Relaxed point defects in Ir3Si5 (P21/c)

Each is one defect in a periodic cell, named by the atoms that it adds and removes. Nearby atoms may have rearranged, and its site needn't be the most stable one. Unless it was free, the lattice is the bulk crystal's, which may come from another functional.

Cd in place of one Ir atom (CdIr47Si80, charge -1), relaxed in r2SCAN:
128
Lattice="-5.1598 0 10.3474 -12.8536 0 0.0011 0 -14.2235 0" pbc="T T T"
Ir -7.936 -9.45 0.056
Ir -1.533 -9.401 0.105
Si -10.625 -0.93 0.089
Si -4.206 -0.902 0.083
Si -7.26 -4.881 0.699
Si -0.822 -4.839 0.691
Si -8.478 -7.269 0.793
Si -2.058 -7.199 0.786
Si -12.969 -12.221 0.925
Si -6.569 -12.102 0.943
Ir -4.194 -8.373 1.016
Ir -10.624 -12.873 1.138
Ir -4.233 -12.839 1.121
Ir -10.61 -8.457 1.087
Si -7.865 -1.609 1.129
Si -1.459 -1.625 1.106
Si -3.377 -10.576 1.438
Ir -12.018 -2.393 1.362
Ir -5.593 -2.361 1.372
Si -9.573 -10.66 1.456
Si -11.609 -6.296 1.704
Si -5.184 -6.272 1.699
Si -6.437 -8.654 1.784
Si -12.897 -8.513 1.858
Si -10.293 -3.999 1.995
Si -3.878 -3.975 1.987
Si -12.241 -0.216 2.123
Si -5.796 -0.167 2.126
Ir -1.695 -13.703 2.326
Ir -8.088 -13.616 2.356
Ir -8 -3.592 2.519
Ir -1.596 -3.559 2.508
Cd -13.937 -10.782 2.705
Ir -7.4 -10.706 2.65
Ir -7.323 -6.489 2.822
Ir -13.801 -6.337 2.791
Si -3.207 -7.26 3.039
Si -11.403 -11.178 3.057
Si -9.617 -7.295 3.052
Si -5.119 -11.072 3.231
Si -8.969 -1.564 3.391
Si -2.568 -1.564 3.389
Si -10.234 -13.46 3.469
Si -3.834 -13.409 3.463
Si -12.25 -3.541 3.666
Si -5.802 -3.514 3.683
Ir -9.801 -9.499 3.804
Ir -3.416 -9.441 3.837
Si -13.954 -8.515 4.006
Ir -11.2 -5.716 4.01
Ir -4.767 -5.693 4.027
Si -7.533 -8.716 4.051
Ir -11.246 -1.349 4.099
Ir -4.829 -1.315 4.123
Si -8.86 -4.99 4.212
Si -2.44 -4.931 4.24
Si -13.392 -0.187 4.397
Si -6.949 -0.14 4.386
Si -8.174 -11.976 4.466
Si -14.671 -12.129 4.61
Si -11.233 -8.04 5.057
Si -4.779 -7.972 5.113
Ir -13.917 -2.37 5.113
Ir -7.473 -2.325 5.103
Ir -10.523 -11.909 5.222
Ir -4.141 -11.881 5.274
Si -13.235 -6.212 5.252
Si -6.802 -6.208 5.258
Si -9.816 -2.255 5.87
Si -3.41 -2.24 5.881
Si -11.043 -14.101 5.959
Si -4.627 -14.076 5.972
Si -15.594 -9.264 6.108
Si -9.156 -9.234 6.119
Ir -6.758 -12.889 6.246
Ir -13.163 -12.964 6.303
Ir -13.27 -8.538 6.317
Ir -6.826 -8.497 6.331
Si -10.471 -5.506 6.282
Si -4.034 -5.51 6.303
Ir -8.196 -4.732 6.518
Si -12.21 -10.725 6.643
Ir -14.603 -4.761 6.563
Si -5.789 -10.674 6.691
Si -9.031 -12.67 6.94
Si -14.177 -0.848 6.894
Si -7.746 -0.8 6.87
Si -15.456 -12.681 6.999
Si -12.883 -3.132 7.175
Si -6.457 -3.123 7.171
Si -14.843 -6.957 7.296
Si -8.402 -6.918 7.282
Ir -10.7 -7.723 7.493
Ir -4.279 -7.725 7.55
Ir -10.591 -3.524 7.684
Ir -4.157 -3.525 7.701
Ir -16.433 -10.632 7.843
Ir -10.005 -10.632 7.814
Ir -16.325 -0.622 8.001
Ir -9.892 -0.628 7.987
Si -12.175 -14.076 8.239
Si -5.767 -14.04 8.226
Si -14.126 -10.235 8.332
Si -7.718 -10.215 8.386
Si -12.843 -7.922 8.619
Si -11.572 -5.554 8.555
Si -5.134 -5.563 8.571
Si -6.426 -7.905 8.654
Si -8.391 -3.571 8.837
Si -14.809 -3.601 8.859
Ir -12.407 -11.869 8.97
Ir -5.977 -11.842 8.995
Si -16.544 -12.625 9.23
Si -10.128 -12.626 9.205
Ir -13.755 -1.43 9.2
Ir -7.338 -1.399 9.176
Ir -13.837 -5.805 9.275
Ir -7.411 -5.76 9.262
Si -11.415 -2.146 9.406
Si -5.004 -2.128 9.398
Si -9.551 -6.931 9.517
Si -10.762 -9.315 9.605
Si -15.973 -6.988 9.57
Si -17.211 -9.371 9.683
Si -13.763 -13.359 10.257
Si -7.371 -13.338 10.251
Ir -16.474 -4.792 10.277
Ir -10.069 -4.752 10.267

Cd in place of one Ir atom (CdIr47Si80, charge +1), relaxed in r2SCAN:
128
Lattice="-5.1598 0 10.3474 -12.8536 0 0.0011 0 -14.2235 0" pbc="T T T"
Ir -1.506 -9.49 0.059
Ir -7.949 -9.436 0.072
Si -4.221 -0.905 0.092
Si -7.238 -4.868 0.702
Si -0.833 -4.887 0.7
Si -0.405 -12.013 0.796
Si -2.042 -7.279 0.785
Si -8.456 -7.24 0.794
Cd -10.685 -12.633 1.039
Si -6.605 -12.117 0.971
Ir -10.611 -8.386 1.074
Ir -4.17 -8.45 1.071
Si -7.852 -1.622 1.128
Si -1.438 -1.602 1.121
Ir -4.264 -12.819 1.161
Ir -5.578 -2.384 1.378
Ir -11.986 -2.322 1.39
Si -3.21 -10.647 1.499
Si -9.588 -10.479 1.597
Si -11.598 -6.272 1.713
Si -5.158 -6.31 1.706
Si -12.877 -8.65 1.78
Si -6.441 -8.662 1.788
Si -10.29 -3.983 2.008
Si -3.853 -3.999 1.998
Si -5.794 -0.195 2.141
Si -12.262 -0.14 2.176
Ir -1.677 -13.594 2.346
Ir -8.067 -13.64 2.407
Ir -7.996 -3.595 2.522
Ir -1.551 -3.585 2.514
Ir -13.841 -10.695 2.668
Ir -7.428 -10.691 2.664
Ir -13.74 -6.498 2.819
Ir -7.3 -6.491 2.824
Si -3.18 -7.29 3.049
Si -9.594 -7.251 3.062
Si -5.131 -11.115 3.173
Si -10.284 -13.408 3.446
Si -11.63 -10.974 3.372
Si -2.536 -1.56 3.391
Si -8.966 -1.547 3.397
Si -3.826 -13.43 3.466
Si -12.22 -3.529 3.694
Si -5.793 -3.543 3.683
Ir -3.41 -9.482 3.803
Ir -9.837 -9.434 3.834
Ir -11.181 -5.699 4.028
Ir -4.745 -5.719 4.022
Si -13.993 -8.703 4.056
Si -7.54 -8.703 4.06
Ir -4.798 -1.352 4.108
Ir -11.244 -1.338 4.111
Si -8.831 -4.969 4.242
Si -2.411 -4.975 4.224
Si -13.393 -0.155 4.401
Si -6.937 -0.179 4.394
Si -14.611 -11.99 4.474
Si -8.166 -12.037 4.457
Si -11.222 -7.971 5.108
Si -4.788 -8.005 5.089
Ir -7.469 -2.368 5.11
Ir -13.895 -2.347 5.109
Ir -4.106 -11.89 5.235
Ir -10.514 -11.885 5.252
Si -13.222 -6.215 5.261
Si -6.782 -6.221 5.268
Si -4.625 -14.087 5.943
Si -3.393 -2.261 5.875
Si -9.826 -2.242 5.877
Si -11.034 -14.077 5.962
Si -15.598 -9.247 6.12
Si -9.168 -9.234 6.138
Ir -13.189 -12.902 6.249
Ir -6.765 -12.914 6.226
Ir -13.262 -8.514 6.329
Ir -6.829 -8.517 6.332
Si -10.449 -5.505 6.301
Si -4.025 -5.506 6.294
Ir -14.6 -4.747 6.546
Si -5.804 -10.701 6.619
Ir -8.164 -4.758 6.559
Si -12.222 -10.701 6.678
Si -15.453 -12.671 6.945
Si -14.177 -0.813 6.872
Si -7.761 -0.828 6.862
Si -9.016 -12.67 6.974
Si -12.868 -3.124 7.177
Si -6.446 -3.134 7.163
Si -14.828 -6.938 7.297
Si -8.406 -6.944 7.299
Ir -10.704 -7.729 7.533
Ir -4.267 -7.732 7.532
Ir -10.57 -3.532 7.694
Ir -4.159 -3.529 7.695
Ir -16.454 -10.638 7.83
Ir -10.036 -10.631 7.831
Ir -16.337 -0.625 7.982
Ir -9.894 -0.624 8.001
Si -12.174 -14.063 8.213
Si -5.808 -14.092 8.182
Si -7.75 -10.175 8.305
Si -14.152 -10.239 8.364
Si -12.847 -7.915 8.643
Si -6.406 -7.924 8.648
Si -11.558 -5.558 8.568
Si -5.14 -5.555 8.563
Ir -6.147 -11.866 8.839
Si -14.81 -3.606 8.842
Si -8.378 -3.597 8.857
Ir -12.44 -11.879 8.987
Si -16.749 -12.645 9.097
Si -10.149 -12.609 9.231
Ir -13.722 -1.465 9.158
Ir -7.343 -1.421 9.199
Ir -13.829 -5.781 9.277
Ir -7.405 -5.803 9.279
Si -11.396 -2.162 9.411
Si -5.024 -2.16 9.405
Si -17.17 -9.321 9.643
Si -9.544 -6.975 9.561
Si -15.969 -6.938 9.553
Si -10.764 -9.347 9.651
Si -7.452 -13.352 10.211
Si -13.711 -13.453 10.283
Ir -16.496 -4.753 10.284
Ir -10.047 -4.785 10.281
Si -15.749 -1.036 10.338

Cd in place of one Ir atom (CdIr47Si80, charge +3), relaxed in r2SCAN:
128
Lattice="-5.1598 0 10.3474 -12.8536 0 0.0011 0 -14.2235 0" pbc="T T T"
Ir -1.529 -9.47 0.068
Ir -7.942 -9.446 0.074
Si -4.228 -0.908 0.091
Si -7.243 -4.878 0.699
Si -0.833 -4.878 0.698
Si -2.052 -7.261 0.786
Si -8.461 -7.248 0.791
Si -13.285 -12.019 0.895
Si -6.584 -12.065 0.955
Cd -10.611 -12.702 1.118
Ir -10.616 -8.393 1.072
Ir -4.175 -8.441 1.075
Si -7.858 -1.645 1.119
Si -1.461 -1.616 1.119
Ir -4.263 -12.822 1.154
Ir -5.586 -2.381 1.384
Ir -12.004 -2.342 1.383
Si -3.231 -10.636 1.494
Si -9.595 -10.48 1.588
Si -11.605 -6.276 1.708
Si -5.166 -6.302 1.704
Si -6.443 -8.654 1.786
Si -12.888 -8.631 1.769
Si -10.299 -4.003 2.012
Si -3.862 -4.003 1.997
Si -5.824 -0.185 2.116
Si -12.296 -0.167 2.154
Ir -8.131 -13.623 2.326
Ir -1.713 -13.594 2.357
Ir -8.001 -3.604 2.519
Ir -1.565 -3.585 2.515
Ir -13.849 -10.671 2.679
Ir -7.427 -10.692 2.671
Ir -13.746 -6.489 2.82
Ir -7.307 -6.494 2.825
Si -9.6 -7.257 3.057
Si -3.19 -7.283 3.051
Si -5.138 -11.097 3.194
Si -11.671 -10.89 3.434
Si -8.99 -1.575 3.374
Si -2.566 -1.563 3.39
Si -10.25 -13.441 3.524
Si -3.855 -13.419 3.466
Si -12.235 -3.539 3.694
Si -5.803 -3.542 3.681
Ir -3.408 -9.479 3.808
Ir -9.827 -9.441 3.835
Ir -11.184 -5.702 4.024
Ir -4.752 -5.713 4.022
Si -14 -8.669 4.062
Si -7.528 -8.696 4.067
Ir -11.256 -1.335 4.1
Ir -4.833 -1.332 4.094
Si -8.837 -4.982 4.24
Si -2.42 -4.974 4.226
Si -6.972 -0.157 4.379
Si -13.409 -0.149 4.391
Si -14.624 -11.981 4.477
Si -8.175 -11.982 4.48
Si -11.214 -7.967 5.111
Si -4.786 -8.002 5.092
Ir -13.904 -2.341 5.096
Ir -7.484 -2.346 5.093
Ir -10.536 -11.89 5.249
Ir -4.111 -11.889 5.243
Si -13.222 -6.211 5.262
Si -6.782 -6.219 5.27
Si -4.628 -14.087 5.944
Si -9.83 -2.255 5.869
Si -3.404 -2.255 5.863
Si -11.039 -14.094 5.962
Si -15.593 -9.241 6.127
Si -9.153 -9.223 6.145
Ir -13.174 -12.901 6.241
Ir -6.757 -12.903 6.238
Ir -13.255 -8.511 6.33
Ir -6.818 -8.518 6.341
Si -10.45 -5.509 6.298
Si -4.027 -5.51 6.293
Ir -14.602 -4.745 6.543
Si -5.777 -10.693 6.645
Ir -8.167 -4.752 6.552
Si -12.21 -10.687 6.686
Si -15.437 -12.669 6.921
Si -14.167 -0.819 6.862
Si -7.752 -0.823 6.865
Si -9.016 -12.67 6.969
Si -6.442 -3.144 7.136
Si -12.863 -3.133 7.156
Si -14.828 -6.937 7.297
Si -8.399 -6.939 7.303
Ir -10.694 -7.733 7.538
Ir -4.265 -7.735 7.537
Ir -10.571 -3.535 7.686
Ir -4.159 -3.528 7.686
Ir -16.434 -10.643 7.836
Ir -10.013 -10.638 7.827
Ir -16.323 -0.639 7.974
Ir -9.885 -0.625 7.99
Si -12.16 -14.068 8.192
Si -5.78 -14.08 8.2
Si -7.715 -10.214 8.332
Si -14.138 -10.224 8.359
Si -12.839 -7.914 8.646
Si -11.558 -5.559 8.567
Si -5.138 -5.557 8.564
Si -6.41 -7.918 8.652
Si -14.802 -3.611 8.832
Ir -6.01 -11.867 8.943
Si -8.377 -3.589 8.852
Ir -12.424 -11.879 8.975
Si -16.608 -12.67 9.101
Si -10.134 -12.618 9.223
Ir -13.719 -1.448 9.157
Ir -7.347 -1.404 9.194
Ir -13.829 -5.786 9.275
Ir -7.405 -5.791 9.277
Si -11.39 -2.174 9.406
Si -5.047 -2.175 9.389
Si -17.181 -9.325 9.644
Si -10.753 -9.344 9.645
Si -9.54 -6.965 9.563
Si -15.969 -6.941 9.552
Si -13.639 -13.465 10.224
Si -7.437 -13.366 10.222
Ir -16.493 -4.754 10.279
Ir -10.054 -4.774 10.278
Si -15.761 -1.124 10.32

Cd in place of one Ir atom (CdIr95Si160, charge +2, atomic moments summing to 0.7 μB), loosely relaxed in r2SCAN:
256
Lattice="-11.5866 0 10.348 14.1206 0 10.3457 1.267 14.2235 10.3469" pbc="T T T"
Ir -1.693 0.574 2.35
Si 1.311 3.076 3.161
Si 2.605 0.792 3.472
Si -1.76 2.184 4.478
Ir 2.326 2.335 5.236
Si -4.618 0.147 5.965
Si 1.813 0.145 5.963
Si 3.693 4.984 6.116
Ir -0.324 1.323 6.245
Ir 6.101 1.335 6.249
Ir -0.384 5.716 6.328
Si 0.654 3.526 6.666
Si -2.596 1.555 6.959
Si 3.831 1.558 6.954
Ir 2.166 6.501 7.525
Ir -3.572 3.593 7.822
Ir 2.851 3.593 7.82
Si -5.757 0.177 8.226
Si 0.671 0.181 8.222
Si 7.096 0.179 8.228
Si 5.145 3.989 8.344
Si -1.282 3.987 8.358
Si 1.301 8.675 8.585
Si 0.025 6.306 8.653
Ir -5.982 2.368 8.974
Ir 0.444 2.371 8.97
Ir 6.871 2.372 8.977
Si -3.7 1.613 9.226
Si 2.73 1.614 9.223
Si 9.152 1.61 9.223
Ir -0.97 8.438 9.294
Si 1.441 12.099 9.415
Si -4.324 4.869 9.649
Si 2.102 4.871 9.646
Si 8.497 4.863 9.627
Si -3.109 7.258 9.574
Si 3.317 7.257 9.563
Si -7.359 0.891 10.258
Si -0.939 0.906 10.257
Si 5.491 0.897 10.261
Si 11.912 0.881 10.256
Ir 2.81 9.447 10.291
Ir -6.676 4.777 10.411
Ir -0.25 4.774 10.413
Ir 6.165 4.772 10.41
Si -0.763 6.963 11.149
Si 5.654 6.967 11.137
Si 0.458 9.346 11.065
Si -5.312 2.128 11.293
Si 1.115 2.137 11.292
Si 7.537 2.123 11.295
Ir 9.914 5.74 11.4
Ir -2.901 5.781 11.423
Ir 3.524 5.781 11.42
Ir -9.396 1.39 11.502
Ir -2.973 1.406 11.501
Ir 3.452 1.4 11.5
Ir 9.875 1.389 11.498
Si -0.179 12.595 11.477
Ir 2.111 11.847 11.728
Si -8.341 3.568 11.835
Si -1.922 3.582 11.842
Si 4.498 3.579 11.84
Si 10.923 3.554 11.821
Si 8.942 7.919 12.046
Si -5.168 5.554 12.131
Si 1.255 5.557 12.132
Si 7.655 5.559 12.128
Si -3.885 7.916 12.065
Si 2.535 7.915 12.06
Si -2.596 10.233 12.362
Si 3.832 10.229 12.357
Si 1.88 14.031 12.475
Ir -6.841 0.617 12.702
Ir -0.414 0.631 12.704
Ir 6.01 0.615 12.705
Ir -0.3 10.624 12.882
Ir 6.127 10.633 12.877
Ir 13.103 3.414 12.974
Ir -6.155 3.521 12.998
Ir 0.275 3.527 13.001
Ir 6.699 3.52 12.999
Ir -6.03 7.727 13.177
Ir 0.391 7.723 13.178
Ir 6.814 7.729 13.173
Si -8.3 6.936 13.426
Si -1.903 6.938 13.406
Si 4.519 6.936 13.403
Si 10.876 6.914 13.375
Si -3.858 3.13 13.523
Si 2.569 3.128 13.524
Si 8.998 3.119 13.517
Si -1.286 12.652 13.747
Si 5.149 12.665 13.746
Si -2.567 0.819 13.816
Si 3.864 0.809 13.816
Si 10.287 0.793 13.814
Si -4.527 10.691 14.042
Si 1.898 10.685 14.038
Si 8.322 10.705 14.031
Ir -8.567 4.739 14.142
Ir -2.134 4.748 14.15
Ir 10.742 4.741 14.138
Ir 4.293 4.746 14.152
Si 13.076 5.295 14.429
Si -6.269 5.491 14.403
Si 0.154 5.502 14.405
Si 6.577 5.5 14.4
Ir -3.476 8.514 14.38
Ir 2.948 8.509 14.377
Ir 9.388 8.531 14.372
Ir -3.556 12.892 14.459
Ir 2.878 12.888 14.455
Si -1.137 9.237 14.591
Si 5.286 9.241 14.582
Si -7.542 9.253 14.592
Si 0.739 14.06 14.736
Si 7.161 14.083 14.736
Si -6.907 2.239 14.819
Si -0.481 2.247 14.82
Si 5.943 2.239 14.818
Si -9.941 6.216 15.415
Si -3.512 6.22 15.436
Si 2.912 6.219 15.438
Si 9.349 6.219 15.438
Ir -6.206 11.885 15.465
Ir 0.225 11.877 15.464
Ir 6.656 11.89 15.462
Ir -2.834 2.343 15.588
Ir 3.591 2.337 15.588
Ir 10.019 2.336 15.581
Si -5.509 8.004 15.623
Si 0.912 8.004 15.62
Si 7.34 8.008 15.609
Si 13.866 8.07 15.795
Si -2.129 11.985 16.23
Si 4.304 11.986 16.226
Si 10.699 12.017 16.245
Si 3.079 0.149 16.311
Si -3.355 0.16 16.313
Si -1.464 4.984 16.465
Si 4.966 4.983 16.467
Si 11.392 4.983 16.469
Ir 0.941 1.327 16.595
Ir 7.368 1.331 16.593
Si 3.677 8.724 16.646
Ir -5.551 5.711 16.676
Ir 0.877 5.711 16.685
Ir 7.311 5.714 16.669
Si -9.166 8.727 16.67
Si -2.753 8.725 16.653
Si 10.092 8.717 16.669
Ir -6.889 9.48 16.91
Ir -0.466 9.477 16.911
Ir 5.963 9.479 16.899
Si -4.504 3.534 17.013
Si 1.923 3.53 17.012
Si 8.349 3.53 17.01
Ir 12.393 9.495 16.96
Si -6.476 13.421 17.232
Si -0.051 13.417 17.227
Si 6.381 13.424 17.23
Si -1.33 1.558 17.301
Si 5.098 1.557 17.299
Si -5.175 11.109 17.53
Si 1.256 11.105 17.521
Si 7.683 11.107 17.522
Si -7.124 7.285 17.649
Si 5.734 7.286 17.641
Si -0.696 7.287 17.651
Si 12.151 7.281 17.665
Ir -2.99 6.496 17.882
Ir 3.437 6.496 17.883
Ir 9.864 6.497 17.876
Ir 3.552 10.706 18.046
Ir -9.307 10.71 18.054
Ir -2.88 10.705 18.052
Ir 9.973 10.702 18.056
Ir -2.301 3.591 18.171
Ir 4.123 3.593 18.175
Ir -2.197 13.612 18.342
Ir 4.234 13.611 18.341
Ir 10.656 13.608 18.343
Si 1.938 0.174 18.574
Si -0.006 3.99 18.699
Si 6.419 3.988 18.693
Si -3.865 8.671 18.915
Si 2.577 8.665 18.906
Si 8.996 8.669 18.932
Si -5.145 6.308 18.991
Si 1.295 6.309 18.999
Si 7.717 6.306 18.988
Si -7.108 10.644 19.217
Si 5.755 10.649 19.197
Si 12.17 10.647 19.242
Si -0.691 10.658 19.204
Ir 1.709 2.365 19.321
Ir -6.062 12.823 19.545
Ir 0.36 12.834 19.541
Ir 6.793 12.827 19.546
Ir 13.219 12.819 19.544
Si 4.003 1.61 19.567
Ir -6.132 8.441 19.629
Ir 6.727 8.44 19.626
Ir 0.3 8.458 19.632
Si 2.701 12.123 19.731
Si -3.724 12.101 19.753
Si 9.13 12.099 19.758
Si -1.851 7.257 19.911
Si 4.599 7.251 19.902
Si 3.379 4.872 19.996
Ir -2.356 9.45 20.633
Ir 10.501 9.449 20.643
Ir 4.098 9.46 20.616
Ir 1.03 4.777 20.78
Si -8.096 13.323 20.791
Si -1.679 13.338 20.786
Si 4.753 13.336 20.782
Si 11.18 13.326 20.787
Si 1.732 9.523 21.303
Si 0.437 6.945 21.444
Si -4.715 9.356 21.402
Si 8.152 9.355 21.407
Si 6.948 6.969 21.486
Si 2.388 2.062 21.619
Ir 4.809 5.781 21.779
Si -5.341 12.614 21.823
Si 7.519 12.619 21.822
Si 1.078 12.658 21.814
Ir -3.057 11.862 22.072
Ir 3.358 11.858 22.057
Ir 9.803 11.857 22.075
Si 3.943 7.944 22.377
Si 2.585 5.404 22.521
Si -1.334 10.25 22.682
Si 5.11 10.271 22.691
Si 9.568 14.045 22.823
Si -3.282 14.055 22.819
Si 3.144 14.056 22.818
Ir 7.394 10.641 23.222
Ir 0.941 10.69 23.212
Cd 1.703 7.922 23.575
Si -0.027 12.709 24.093
Si 6.416 12.677 24.098
Si 3.162 10.707 24.368
Ir 4.242 8.528 24.728
Ir -2.293 12.908 24.803
Ir 4.137 12.896 24.798
Si 0.06 9.43 25.026
Si 2.003 14.079 25.084
Si 8.432 14.077 25.086
Ir 1.468 11.878 25.81
Si 5.565 11.99 26.578
Si 1.213 13.423 27.579
Si 2.519 11.127 27.889
Ir 5.498 13.611 28.692
